Relaxed structures from a DFT study of these cases:
- a 2-atom W cluster on hydroxylated α-Al2O3(0001), with 15.3 bridging OH per nm²
- a single W adatom on hydroxylated α-Al2O3(0001), with 15.3 bridging OH per nm²
- a 3-atom W cluster on hydroxylated α-Al2O3(0001), with 15.3 bridging OH per nm²
- a 4-atom W cluster on hydroxylated α-Al2O3(0001), with 15.3 bridging OH per nm²
- a 5-atom W cluster on hydroxylated α-Al2O3(0001), with 15.3 bridging OH per nm²
- a 6-atom W cluster on hydroxylated α-Al2O3(0001), with 15.3 bridging OH per nm²

They can include metastable forms and reference structures, such as a clean host or a free molecule. Learned potentials proposed many of the starting structures, and made any amorphous part.

A slab (Al49H21O84W2), relaxed in r2SCAN+rVV10 with the first 35 atoms held:
156
Lattice="12.5758 0 0 -6.2879 10.891 0 0 0 26" pbc="T T F"
Al 0.001 0 2
Al 8.085 1.556 2
Al 3.594 3.112 2
Al -0.897 4.668 2
Al 7.187 6.224 2
Al 2.696 7.78 2
Al -1.796 9.336 2
O 11.002 0.59 2.137
O 1.299 1.069 2.137
O 3.871 1.453 2.137
O 6.511 2.146 2.137
O 9.383 2.625 2.137
O -0.621 3.009 2.137
O 2.019 3.702 2.137
O 4.892 4.181 2.137
O 7.464 4.565 2.137
O -2.472 5.258 2.137
O 0.401 5.737 2.137
O 2.972 6.121 2.137
O 5.612 6.814 2.137
O -4.091 7.293 2.137
O -1.519 7.677 2.137
O 1.121 8.369 2.137
O 3.994 8.848 2.137
O 6.565 9.233 2.137
O -3.37 9.925 2.137
O -0.498 10.404 2.137
O 2.074 10.788 2.137
Al 5.39 1.038 3.002
Al 0.899 2.594 3.002
Al 8.984 4.149 3.002
Al 4.492 5.705 3.002
Al 0.001 7.261 3.002
Al -4.49 8.817 3.002
Al 3.594 10.373 3.002
Al 2.694 0.52 3.28
Al 10.78 2.074 3.28
Al 6.289 3.632 3.283
Al 1.798 5.186 3.281
Al -2.695 6.741 3.281
Al 5.391 8.298 3.282
Al 0.899 9.856 3.28
O 4.277 0.067 4.278
O 6.788 0.56 4.278
O 9.598 0.932 4.277
O -0.216 1.62 4.277
O 2.298 2.116 4.277
O 5.105 2.49 4.281
O 7.869 3.177 4.281
O 10.381 3.67 4.276
O 0.613 4.046 4.278
O 3.376 4.736 4.284
O 5.889 5.226 4.28
O 8.699 5.6 4.28
O -1.113 6.289 4.28
O 1.398 6.784 4.283
O 4.206 7.155 4.281
O 6.973 7.843 4.281
O -3.088 8.337 4.28
O -0.283 8.712 4.28
O 2.477 9.401 4.281
O 4.992 9.893 4.275
O -4.77 10.265 4.28
Al -0.901 4.665 5.148
Al 2.698 7.782 5.15
Al -1.795 9.339 5.141
Al 8.087 1.555 5.155
Al 3.593 3.112 5.159
Al 7.187 6.221 5.155
Al -6.286 10.886 5.152
Al 5.39 1.046 5.608
Al 0.895 2.592 5.608
Al 8.976 4.147 5.613
Al 4.488 5.705 5.617
Al 0.004 7.259 5.608
Al -4.488 8.815 5.617
Al 3.594 10.375 5.611
O 1.109 0.958 6.449
O 8.364 0.13 6.457
O 11.191 0.468 6.465
O 3.868 1.67 6.466
O 6.695 2.04 6.468
O 9.201 2.519 6.466
O -0.627 3.225 6.457
O 2.201 3.592 6.46
O 4.698 4.076 6.474
O 7.46 4.791 6.466
O -2.292 5.138 6.468
O 0.207 5.63 6.471
O 2.96 6.351 6.474
O 5.795 6.702 6.469
O 8.305 7.187 6.471
O -1.513 7.883 6.468
O 1.297 8.266 6.479
O 3.812 8.742 6.46
O 6.567 9.45 6.46
O -3.166 9.809 6.472
O -0.68 10.3 6.466
Al 2.676 0.523 7.37
Al 10.787 2.052 7.389
Al 6.285 3.633 7.4
Al 1.788 5.186 7.377
Al -2.693 6.728 7.395
Al 5.397 8.295 7.394
Al 0.913 9.888 7.395
Al -0.005 0.007 7.731
Al 8.075 1.595 7.732
Al 3.558 3.136 7.742
Al -0.936 4.646 7.717
Al 7.165 6.244 7.729
Al 2.686 7.818 7.714
Al -1.773 9.31 7.695
H 4.904 0.634 8.494
O -4.737 10.433 8.548
O 4.153 0.009 8.604
O 6.928 0.482 8.589
O 9.609 1.085 8.562
O -0.414 1.532 8.617
O 2.433 1.992 8.578
H 0.355 2.126 8.642
O 5.106 2.66 8.565
O 7.663 3.111 8.628
O 10.523 3.526 8.607
O 0.622 4.228 8.553
O 3.142 4.678 8.623
O 6.029 5.118 8.604
O 8.709 5.776 8.575
O -1.338 6.157 8.643
O 1.488 6.732 8.621
O 4.204 7.322 8.573
O 6.764 7.763 8.627
O -2.905 8.23 8.617
O 2.289 9.34 8.607
O 5.152 9.773 8.611
H 3.037 9.959 8.645
H 8.408 3.734 8.658
H 3.901 5.285 8.656
H -0.498 6.63 8.666
H 7.504 8.393 8.666
O -0.257 9.016 8.653
H 0.173 8.193 8.906
H 7.213 0.124 9.434
H -1.682 3.254 9.449
H 9.784 1.303 9.477
H 2.635 1.728 9.496
H 5.257 2.816 9.499
H 0.83 4.344 9.478
H 6.372 4.841 9.457
H 8.866 6.015 9.488
H 1.856 6.436 9.459
H 4.373 7.582 9.479
H -2.565 7.958 9.475
H 5.529 9.514 9.456
H -4.541 10.625 9.488
W -2.174 10.698 10.813
W 2.454 0.402 11.994

A slab (Al49H21O84W2), relaxed in r2SCAN+rVV10 with the first 35 atoms held:
156
Lattice="12.5758 0 0 -6.2879 10.891 0 0 0 26" pbc="T T F"
Al 0.001 0 2
Al 8.085 1.556 2
Al 3.594 3.112 2
Al -0.897 4.668 2
Al 7.187 6.224 2
Al 2.696 7.78 2
Al -1.796 9.336 2
O 11.002 0.59 2.137
O 1.299 1.069 2.137
O 3.871 1.453 2.137
O 6.511 2.146 2.137
O 9.383 2.625 2.137
O -0.621 3.009 2.137
O 2.019 3.702 2.137
O 4.892 4.181 2.137
O 7.464 4.565 2.137
O -2.472 5.258 2.137
O 0.401 5.737 2.137
O 2.972 6.121 2.137
O 5.612 6.814 2.137
O -4.091 7.293 2.137
O -1.519 7.677 2.137
O 1.121 8.369 2.137
O 3.994 8.848 2.137
O 6.565 9.233 2.137
O -3.37 9.925 2.137
O -0.498 10.404 2.137
O 2.074 10.788 2.137
Al 5.39 1.038 3.002
Al 0.899 2.594 3.002
Al 8.984 4.149 3.002
Al 4.492 5.705 3.002
Al 0.001 7.261 3.002
Al -4.49 8.817 3.002
Al 3.594 10.373 3.002
Al 2.697 0.519 3.282
Al 10.781 2.074 3.278
Al 6.287 3.634 3.28
Al 1.799 5.186 3.282
Al -2.694 6.743 3.282
Al 5.391 8.299 3.283
Al 0.897 9.853 3.28
O 4.278 0.065 4.282
O 6.787 0.56 4.275
O 9.594 0.929 4.274
O -0.211 1.618 4.28
O 2.302 2.115 4.279
O 5.104 2.491 4.28
O 7.864 3.182 4.273
O 10.382 3.67 4.272
O 0.617 4.043 4.279
O 3.376 4.737 4.283
O 5.888 5.231 4.28
O 8.696 5.6 4.279
O -1.11 6.287 4.28
O 1.401 6.782 4.285
O 4.205 7.157 4.283
O 6.972 7.847 4.283
O -3.087 8.336 4.278
O -0.28 8.71 4.284
O 2.476 9.4 4.282
O 4.991 9.892 4.276
O -4.77 10.267 4.278
Al 8.08 1.56 5.133
Al -0.898 4.665 5.144
Al 3.597 3.117 5.159
Al 7.183 6.228 5.159
Al 2.696 7.781 5.156
Al -1.793 9.334 5.157
Al -6.282 10.882 5.152
Al 5.388 1.041 5.611
Al 0.911 2.584 5.607
Al 8.967 4.158 5.604
Al 4.494 5.715 5.619
Al 0.008 7.254 5.614
Al -4.487 8.814 5.617
Al 3.588 10.368 5.606
O 11.19 0.479 6.448
O 9.194 2.51 6.428
O 8.347 0.118 6.462
O 1.128 0.962 6.472
O 3.876 1.665 6.472
O 6.691 2.05 6.459
O -0.621 3.223 6.45
O 2.207 3.578 6.468
O 4.697 4.086 6.476
O 7.449 4.8 6.463
O -2.285 5.136 6.458
O 0.218 5.621 6.477
O 2.969 6.339 6.484
O 5.795 6.718 6.48
O 8.315 7.181 6.464
O -1.506 7.879 6.473
O 1.31 8.255 6.485
O 3.803 8.746 6.465
O 6.572 9.469 6.46
O -3.173 9.795 6.47
O -0.684 10.3 6.471
Al 10.778 2.062 7.32
Al 2.724 0.494 7.405
Al 6.282 3.665 7.403
Al 1.801 5.168 7.39
Al -2.679 6.724 7.399
Al 5.402 8.34 7.417
Al 0.888 9.868 7.392
Al 0.018 0.041 7.731
Al 8.067 1.576 7.685
Al 3.581 3.092 7.736
Al -0.919 4.634 7.716
Al 7.196 6.265 7.732
Al 2.725 7.793 7.724
Al -1.798 9.299 7.736
O 7.705 3.12 8.527
H 9.586 3.938 8.525
H 9.802 0.161 8.618
O 6.889 0.514 8.604
O 9.615 1.121 8.57
O -0.435 1.577 8.601
O 2.467 1.968 8.615
H 0.302 2.211 8.65
O 5.127 2.81 8.638
O 10.471 3.519 8.574
O 0.618 4.2 8.559
O 3.135 4.623 8.631
O 5.989 5.199 8.614
O 8.73 5.745 8.555
O -1.337 6.123 8.647
O 1.527 6.707 8.641
O 6.786 7.792 8.605
O -2.919 8.182 8.609
O -0.245 8.988 8.638
O 2.309 9.361 8.57
O 5.127 9.855 8.563
O -4.748 10.429 8.572
O -2.214 10.815 8.636
H 4.917 0.388 8.698
H 3.975 5.093 8.687
O 4.235 7.47 8.652
H 7.523 8.421 8.663
H -0.495 6.575 8.756
H 0.149 8.124 8.79
H 5.538 1.987 8.912
H 4.674 6.655 8.914
H 7.167 0.331 9.509
H 2.809 1.743 9.483
H 7.813 3.113 9.51
H 0.737 4.309 9.503
H 6.238 4.877 9.487
H 8.893 5.862 9.493
H 1.896 6.4 9.476
H -2.6 7.943 9.482
H 2.085 9.305 9.502
H 5.253 9.556 9.466
H -4.584 10.629 9.493
W 10.176 2.239 10.492
W 8.7 2.695 11.972

A slab (Al49H21O84W2), relaxed in r2SCAN+rVV10 with the first 35 atoms held:
156
Lattice="12.5758 0 0 -6.2879 10.891 0 0 0 26" pbc="T T F"
Al 0.001 0 2
Al 8.085 1.556 2
Al 3.594 3.112 2
Al -0.897 4.668 2
Al 7.187 6.224 2
Al 2.696 7.78 2
Al -1.796 9.336 2
O 11.002 0.59 2.137
O 1.299 1.069 2.137
O 3.871 1.453 2.137
O 6.511 2.146 2.137
O 9.383 2.625 2.137
O -0.621 3.009 2.137
O 2.019 3.702 2.137
O 4.892 4.181 2.137
O 7.464 4.565 2.137
O -2.472 5.258 2.137
O 0.401 5.737 2.137
O 2.972 6.121 2.137
O 5.612 6.814 2.137
O -4.091 7.293 2.137
O -1.519 7.677 2.137
O 1.121 8.369 2.137
O 3.994 8.848 2.137
O 6.565 9.233 2.137
O -3.37 9.925 2.137
O -0.498 10.404 2.137
O 2.074 10.788 2.137
Al 5.39 1.038 3.002
Al 0.899 2.594 3.002
Al 8.984 4.149 3.002
Al 4.492 5.705 3.002
Al 0.001 7.261 3.002
Al -4.49 8.817 3.002
Al 3.594 10.373 3.002
Al 2.695 0.518 3.28
Al 10.78 2.075 3.281
Al 6.29 3.631 3.282
Al 1.796 5.187 3.281
Al -2.694 6.743 3.28
Al 5.39 8.299 3.283
Al 0.899 9.854 3.28
O 4.277 0.066 4.278
O 6.789 0.561 4.276
O 9.599 0.932 4.277
O -0.215 1.622 4.282
O 2.297 2.115 4.274
O 5.106 2.493 4.278
O 7.867 3.179 4.282
O 10.381 3.67 4.277
O 0.614 4.045 4.278
O 3.377 4.736 4.284
O 5.888 5.229 4.287
O 8.697 5.598 4.278
O -1.114 6.289 4.277
O 1.403 6.78 4.28
O 4.209 7.154 4.288
O 6.965 7.842 4.286
O -3.094 8.338 4.275
O -0.283 8.711 4.276
O 2.481 9.4 4.28
O 4.992 9.894 4.278
O -4.774 10.268 4.276
Al 3.59 3.111 5.136
Al -0.899 4.666 5.148
Al 0.003 -0.001 5.152
Al 8.088 1.554 5.151
Al 7.19 6.221 5.153
Al 2.697 7.781 5.151
Al -1.795 9.333 5.151
Al 5.392 1.032 5.607
Al 0.893 2.593 5.613
Al 8.978 4.148 5.613
Al 4.488 5.707 5.624
Al -0.004 7.264 5.608
Al -4.49 8.82 5.61
Al 3.593 10.374 5.615
O 3.869 1.67 6.45
O 8.357 0.12 6.457
O 11.189 0.479 6.467
O 1.118 0.966 6.465
O 6.692 2.034 6.464
O 9.197 2.515 6.461
O -0.623 3.235 6.466
O 2.199 3.591 6.465
O 4.704 4.082 6.483
O 7.455 4.792 6.472
O -2.291 5.148 6.459
O 0.21 5.633 6.46
O 2.978 6.337 6.494
O 5.78 6.695 6.511
O 8.301 7.185 6.456
O -1.522 7.901 6.456
O 1.308 8.256 6.455
O 3.813 8.742 6.473
O 6.568 9.464 6.456
O -3.184 9.813 6.463
O -0.682 10.294 6.458
Al 2.698 0.506 7.396
Al 10.779 2.071 7.394
Al 6.295 3.615 7.391
Al 1.769 5.189 7.386
Al -2.684 6.749 7.391
Al 5.409 8.322 7.388
Al 0.896 9.854 7.39
Al -0.012 0.039 7.727
Al 8.064 1.565 7.724
Al 3.595 3.083 7.682
Al -0.938 4.684 7.717
Al 7.193 6.261 7.723
Al 2.653 7.796 7.716
Al -1.811 9.356 7.726
O 6.921 0.448 8.588
O 9.605 1.086 8.559
O -0.428 1.553 8.625
O 2.459 1.993 8.605
O 5.12 2.686 8.583
O 7.687 3.099 8.61
O 10.505 3.557 8.595
H 8.47 3.677 8.619
O 0.585 4.24 8.617
O 3.138 4.585 8.612
O 8.725 5.781 8.564
O -1.319 6.212 8.615
O 1.562 6.657 8.615
H -0.563 6.823 8.645
O 6.774 7.781 8.6
O -2.946 8.232 8.596
O -0.27 8.871 8.554
O 2.265 9.327 8.61
O 5.166 9.795 8.624
H 2.993 9.97 8.637
O -4.764 10.439 8.568
O -2.214 10.876 8.618
H 4.827 0.598 8.668
H 0.312 2.179 8.685
O 6.143 5.104 8.707
O 4.192 7.441 8.681
H 7.525 8.396 8.653
H 2.835 1.729 9.45
H 2.697 4.303 9.44
H 6.7 4.704 9.392
H 4.174 8.053 9.431
H 5.585 9.521 9.446
H 7.225 0.206 9.466
H 9.784 1.287 9.478
H 5.171 3.013 9.495
H -1.723 3.301 9.453
H 0.617 4.65 9.487
H 8.881 6.008 9.48
H 1.916 6.477 9.512
H -2.606 7.97 9.455
H -0.073 9.047 9.474
H -4.591 10.671 9.481
W 4.408 5.677 10.147
W 3.69 5.381 12.138

A slab (Al49H21O84W2), relaxed in r2SCAN+rVV10 with the first 35 atoms held:
156
Lattice="12.5758 0 0 -6.2879 10.891 0 0 0 26" pbc="T T F"
Al 0.001 0 2
Al 8.085 1.556 2
Al 3.594 3.112 2
Al -0.897 4.668 2
Al 7.187 6.224 2
Al 2.696 7.78 2
Al -1.796 9.336 2
O 11.002 0.59 2.137
O 1.299 1.069 2.137
O 3.871 1.453 2.137
O 6.511 2.146 2.137
O 9.383 2.625 2.137
O -0.621 3.009 2.137
O 2.019 3.702 2.137
O 4.892 4.181 2.137
O 7.464 4.565 2.137
O -2.472 5.258 2.137
O 0.401 5.737 2.137
O 2.972 6.121 2.137
O 5.612 6.814 2.137
O -4.091 7.293 2.137
O -1.519 7.677 2.137
O 1.121 8.369 2.137
O 3.994 8.848 2.137
O 6.565 9.233 2.137
O -3.37 9.925 2.137
O -0.498 10.404 2.137
O 2.074 10.788 2.137
Al 5.39 1.038 3.002
Al 0.899 2.594 3.002
Al 8.984 4.149 3.002
Al 4.492 5.705 3.002
Al 0.001 7.261 3.002
Al -4.49 8.817 3.002
Al 3.594 10.373 3.002
Al 2.697 0.519 3.281
Al 10.779 2.074 3.279
Al 6.289 3.632 3.282
Al 1.8 5.188 3.281
Al -2.697 6.745 3.281
Al 5.392 8.297 3.281
Al 0.898 9.854 3.281
O 4.278 0.065 4.281
O 6.79 0.555 4.277
O 9.598 0.935 4.281
O -0.218 1.624 4.287
O 2.297 2.116 4.278
O 5.107 2.488 4.277
O 7.873 3.176 4.279
O 10.385 3.671 4.279
O 0.612 4.042 4.283
O 3.376 4.733 4.279
O 5.891 5.227 4.275
O 8.704 5.599 4.285
O -1.116 6.292 4.282
O 1.398 6.783 4.279
O 4.208 7.157 4.277
O 6.969 7.847 4.277
O -3.09 8.34 4.276
O -0.284 8.711 4.283
O 2.479 9.4 4.282
O 4.991 9.895 4.276
O -4.774 10.27 4.276
Al 8.08 1.555 5.147
Al -0.901 4.674 5.133
Al -6.283 10.884 5.148
Al 3.599 3.112 5.152
Al 7.182 6.225 5.167
Al 2.699 7.774 5.154
Al -1.798 9.334 5.158
Al 5.387 1.034 5.614
Al 0.906 2.592 5.608
Al 8.977 4.162 5.615
Al 4.498 5.708 5.613
Al -0.001 7.272 5.616
Al -4.493 8.82 5.611
Al 3.586 10.36 5.605
O 8.291 7.19 6.448
O 8.372 0.129 6.471
O 11.183 0.466 6.459
O 1.108 0.965 6.468
O 3.867 1.676 6.462
O 6.699 2.031 6.457
O 9.21 2.538 6.472
O -0.631 3.229 6.481
O 2.204 3.592 6.465
O 4.703 4.074 6.461
O 7.457 4.781 6.457
O -2.269 5.137 6.489
O 0.231 5.632 6.459
O 2.977 6.348 6.46
O 5.802 6.694 6.469
O -1.523 7.892 6.474
O 1.309 8.26 6.472
O 3.811 8.74 6.464
O 6.563 9.461 6.46
O -3.182 9.818 6.461
O -0.677 10.296 6.472
Al 10.778 2.036 7.324
Al 2.7 0.514 7.391
Al 6.278 3.633 7.386
Al 1.833 5.195 7.393
Al -2.738 6.751 7.389
Al 5.402 8.286 7.388
Al 0.908 9.854 7.402
Al 12.555 0.014 7.725
Al 8.06 1.581 7.72
Al 3.571 3.128 7.725
Al -0.849 4.695 7.676
Al 2.683 7.805 7.73
Al -1.808 9.356 7.736
Al 7.2 6.231 7.765
O 6.949 0.443 8.608
O 9.622 1.19 8.576
O -0.425 1.581 8.596
O 2.431 2.003 8.598
H 0.37 2.146 8.59
O 5.104 2.645 8.562
O 7.62 3.082 8.612
O 0.658 4.222 8.556
O 3.19 4.656 8.621
O 6.047 5.107 8.618
O 8.731 5.813 8.589
O -1.3 6.2 8.633
O 1.553 6.672 8.606
O 4.223 7.325 8.562
O 6.757 7.775 8.614
O -2.961 8.244 8.57
H 7.519 8.377 8.649
O -0.269 8.871 8.579
O 2.284 9.326 8.63
O 5.128 9.792 8.601
O -4.774 10.448 8.572
O -2.221 10.88 8.627
H 4.809 0.618 8.657
H 8.303 3.762 8.686
H 3.956 5.255 8.652
H -0.58 6.852 8.742
H 3.051 9.921 8.665
O -1.922 3.655 8.827
H -1.345 3.102 9.379
H 5.484 9.512 9.447
H 7.314 0.184 9.457
H 9.738 1.496 9.478
H 2.787 1.741 9.45
H 5.296 2.897 9.466
H 0.784 4.454 9.478
H 6.425 4.865 9.471
H 1.915 6.401 9.453
H 4.42 7.515 9.479
H -2.834 7.991 9.488
H -0.117 9.118 9.491
H -4.593 10.66 9.487
W -2.715 5.165 10.165
H -3.476 6.389 11.412
W 9.594 4.92 12.311

A slab (Al49H21O84W2), relaxed in PBEsol with the first 35 atoms held:
156
Lattice="12.5758 0 0 -6.2879 10.891 0 0 0 26" pbc="T T F"
Al 0.001 0 2
Al 8.085 1.556 2
Al 3.594 3.112 2
Al -0.897 4.668 2
Al 7.187 6.224 2
Al 2.696 7.78 2
Al -1.796 9.336 2
O 11.002 0.59 2.137
O 1.299 1.069 2.137
O 3.871 1.453 2.137
O 6.511 2.146 2.137
O 9.383 2.625 2.137
O -0.621 3.009 2.137
O 2.019 3.702 2.137
O 4.892 4.181 2.137
O 7.464 4.565 2.137
O -2.472 5.258 2.137
O 0.401 5.737 2.137
O 2.972 6.121 2.137
O 5.612 6.814 2.137
O -4.091 7.293 2.137
O -1.519 7.677 2.137
O 1.121 8.369 2.137
O 3.994 8.848 2.137
O 6.565 9.233 2.137
O -3.37 9.925 2.137
O -0.498 10.404 2.137
O 2.074 10.788 2.137
Al 5.39 1.038 3.002
Al 0.899 2.594 3.002
Al 8.984 4.149 3.002
Al 4.492 5.705 3.002
Al 0.001 7.261 3.002
Al -4.49 8.817 3.002
Al 3.594 10.373 3.002
Al 2.695 0.52 3.292
Al 10.78 2.074 3.291
Al 6.288 3.631 3.295
Al 1.798 5.185 3.292
Al -2.695 6.741 3.293
Al 5.391 8.298 3.294
Al 0.899 9.856 3.291
O 4.274 0.068 4.289
O 6.786 0.558 4.288
O 9.601 0.933 4.286
O -0.218 1.621 4.286
O 2.296 2.114 4.285
O 5.106 2.49 4.29
O 7.867 3.18 4.291
O 10.379 3.669 4.284
O 0.615 4.046 4.286
O 3.375 4.738 4.293
O 5.888 5.224 4.29
O 8.702 5.602 4.291
O -1.115 6.291 4.291
O 1.397 6.781 4.291
O 4.209 7.154 4.29
O 6.972 7.845 4.292
O -3.09 8.337 4.292
O -0.28 8.711 4.289
O 2.477 9.403 4.289
O 4.992 9.891 4.284
O -4.766 10.264 4.291
Al 8.087 1.556 5.168
Al 3.592 3.111 5.173
Al -0.901 4.664 5.161
Al 7.186 6.221 5.169
Al 2.698 7.782 5.16
Al -1.792 9.34 5.156
Al -6.285 10.886 5.163
Al 5.39 1.048 5.624
Al 0.895 2.591 5.619
Al 8.974 4.146 5.625
Al 4.487 5.703 5.63
Al 0.005 7.259 5.618
Al -4.487 8.817 5.63
Al 3.593 10.375 5.621
O 8.365 0.134 6.473
O 11.19 0.465 6.484
O 1.107 0.955 6.466
O 3.864 1.667 6.482
O 6.698 2.043 6.485
O 9.204 2.519 6.484
O -0.629 3.225 6.472
O 2.203 3.592 6.472
O 4.697 4.074 6.495
O 7.461 4.793 6.487
O -2.292 5.137 6.489
O 0.204 5.629 6.489
O 2.959 6.354 6.491
O 5.797 6.701 6.489
O 8.307 7.19 6.494
O -1.514 7.882 6.483
O 1.3 8.269 6.492
O 3.816 8.741 6.474
O 6.567 9.449 6.479
O -3.166 9.805 6.51
O -0.681 10.299 6.483
Al 2.675 0.526 7.397
Al 10.787 2.05 7.407
Al 6.284 3.633 7.429
Al 1.788 5.185 7.39
Al -2.692 6.728 7.404
Al 5.395 8.292 7.413
Al 0.916 9.893 7.415
Al -0.939 4.64 7.747
Al 2.686 7.826 7.736
Al -1.759 9.309 7.728
Al 12.566 0.001 7.754
Al 8.073 1.597 7.759
Al 3.555 3.136 7.771
Al 7.166 6.244 7.758
O 6.909 0.484 8.609
H 4.92 0.652 8.594
O 9.613 1.068 8.589
O -0.406 1.537 8.646
O 2.42 1.988 8.602
H 0.394 2.117 8.643
O 5.108 2.645 8.584
O 10.524 3.516 8.649
O 0.631 4.223 8.568
O 6.024 5.117 8.639
O 8.719 5.769 8.606
O 1.46 6.75 8.645
O 4.202 7.303 8.601
O 2.299 9.355 8.633
O 5.144 9.764 8.645
O -4.741 10.416 8.592
O 4.157 0.004 8.657
O 7.669 3.12 8.662
H 8.425 3.753 8.684
O 3.137 4.693 8.651
H 3.908 5.311 8.679
O -1.322 6.168 8.676
H -0.443 6.606 8.667
O 6.767 7.771 8.661
O -2.865 8.219 8.704
H 7.505 8.425 8.695
O -0.232 8.998 8.677
H 3.055 9.989 8.664
H 0.227 8.157 8.875
H -2.339 7.804 9.415
H 7.183 0.102 9.459
H 9.777 1.332 9.505
H 2.654 1.708 9.54
H 5.246 2.741 9.538
H -1.61 3.196 9.454
H 0.888 4.267 9.498
H 6.402 4.799 9.475
H 8.856 6.075 9.514
H 1.84 6.42 9.478
H 4.369 7.607 9.504
H 5.576 9.468 9.464
H -4.563 10.699 9.532
W -2.414 10.502 10.784
W 2.756 0.922 11.887

A slab (Al49H21O84W2), relaxed in rev-vdW-DF2 with the first 35 atoms held:
156
Lattice="12.5758 0 0 -6.2879 10.891 0 0 0 26" pbc="T T F"
Al 0.001 0 2
Al 8.085 1.556 2
Al 3.594 3.112 2
Al -0.897 4.668 2
Al 7.187 6.224 2
Al 2.696 7.78 2
Al -1.796 9.336 2
O 11.002 0.59 2.137
O 1.299 1.069 2.137
O 3.871 1.453 2.137
O 6.511 2.146 2.137
O 9.383 2.625 2.137
O -0.621 3.009 2.137
O 2.019 3.702 2.137
O 4.892 4.181 2.137
O 7.464 4.565 2.137
O -2.472 5.258 2.137
O 0.401 5.737 2.137
O 2.972 6.121 2.137
O 5.612 6.814 2.137
O -4.091 7.293 2.137
O -1.519 7.677 2.137
O 1.121 8.369 2.137
O 3.994 8.848 2.137
O 6.565 9.233 2.137
O -3.37 9.925 2.137
O -0.498 10.404 2.137
O 2.074 10.788 2.137
Al 5.39 1.038 3.002
Al 0.899 2.594 3.002
Al 8.984 4.149 3.002
Al 4.492 5.705 3.002
Al 0.001 7.261 3.002
Al -4.49 8.817 3.002
Al 3.594 10.373 3.002
Al 2.695 0.52 3.3
Al 10.78 2.074 3.3
Al 6.289 3.631 3.303
Al 1.798 5.186 3.301
Al -2.695 6.742 3.301
Al 5.392 8.298 3.302
Al 0.899 9.856 3.3
O 4.274 0.068 4.298
O 6.787 0.558 4.298
O 9.6 0.934 4.296
O -0.218 1.621 4.296
O 2.299 2.114 4.296
O 5.106 2.491 4.301
O 7.867 3.178 4.301
O 10.381 3.668 4.295
O 0.615 4.047 4.297
O 3.374 4.737 4.303
O 5.889 5.224 4.299
O 8.701 5.601 4.299
O -1.115 6.29 4.3
O 1.399 6.782 4.302
O 4.208 7.156 4.3
O 6.971 7.843 4.3
O -3.088 8.335 4.301
O -0.281 8.714 4.3
O 2.475 9.401 4.3
O 4.993 9.89 4.294
O -4.768 10.266 4.3
Al 8.087 1.555 5.182
Al 3.593 3.112 5.187
Al -0.901 4.665 5.175
Al 7.187 6.221 5.183
Al 2.698 7.782 5.176
Al -1.794 9.339 5.17
Al 6.29 10.886 5.179
Al 5.39 1.046 5.638
Al 0.894 2.591 5.635
Al 8.975 4.146 5.641
Al 4.487 5.704 5.645
Al 0.003 7.26 5.636
Al -4.487 8.815 5.646
Al 3.594 10.375 5.638
O 8.364 0.129 6.494
O 11.19 0.468 6.503
O 1.109 0.957 6.486
O 3.866 1.666 6.507
O 6.695 2.042 6.506
O 9.204 2.518 6.505
O -0.628 3.224 6.495
O 2.2 3.593 6.498
O 4.699 4.075 6.513
O 7.459 4.789 6.506
O -2.293 5.139 6.507
O 0.208 5.631 6.51
O 2.959 6.35 6.513
O 5.794 6.702 6.509
O 8.307 7.186 6.511
O -1.514 7.882 6.507
O 1.298 8.268 6.517
O 3.815 8.741 6.498
O 6.566 9.448 6.498
O -3.165 9.813 6.516
O -0.681 10.302 6.509
Al 2.673 0.523 7.42
Al 10.788 2.05 7.435
Al 6.285 3.633 7.449
Al 1.788 5.185 7.422
Al -2.692 6.728 7.444
Al 5.398 8.295 7.441
Al 0.915 9.889 7.442
Al 12.571 0.006 7.783
Al 8.075 1.598 7.784
Al 3.556 3.135 7.796
Al -0.939 4.644 7.769
Al 7.165 6.244 7.783
Al 2.686 7.821 7.765
Al -1.772 9.31 7.752
O 6.917 0.485 8.645
H 4.918 0.649 8.574
O 9.612 1.07 8.62
O 2.42 1.991 8.634
O 5.108 2.646 8.62
O 0.625 4.215 8.609
O 8.711 5.76 8.635
O 4.205 7.308 8.632
O -4.735 10.418 8.606
O 4.159 0.012 8.693
O -0.408 1.537 8.676
H 0.375 2.133 8.7
O 7.668 3.117 8.691
O 10.513 3.524 8.669
H 8.422 3.748 8.722
O 3.144 4.686 8.685
O 6.018 5.12 8.666
H 3.915 5.298 8.718
O -1.334 6.157 8.709
H -0.478 6.625 8.736
O 1.473 6.739 8.684
O 6.77 7.77 8.689
O -2.916 8.229 8.675
H 7.518 8.41 8.722
O -0.249 9.005 8.711
O 2.297 9.348 8.668
O 5.142 9.773 8.672
H 3.055 9.976 8.704
H 0.191 8.17 8.949
H 7.207 0.12 9.497
H 9.786 1.306 9.542
H -1.673 3.243 9.512
H 0.831 4.345 9.544
H 6.374 4.831 9.521
H 1.856 6.433 9.524
H 4.373 7.584 9.544
H -2.565 7.964 9.542
H 5.535 9.505 9.519
H 2.632 1.719 9.563
H 5.256 2.796 9.566
H 8.867 6.02 9.553
H -4.532 10.633 9.553
W -2.13 10.725 10.899
W 2.524 0.494 11.971
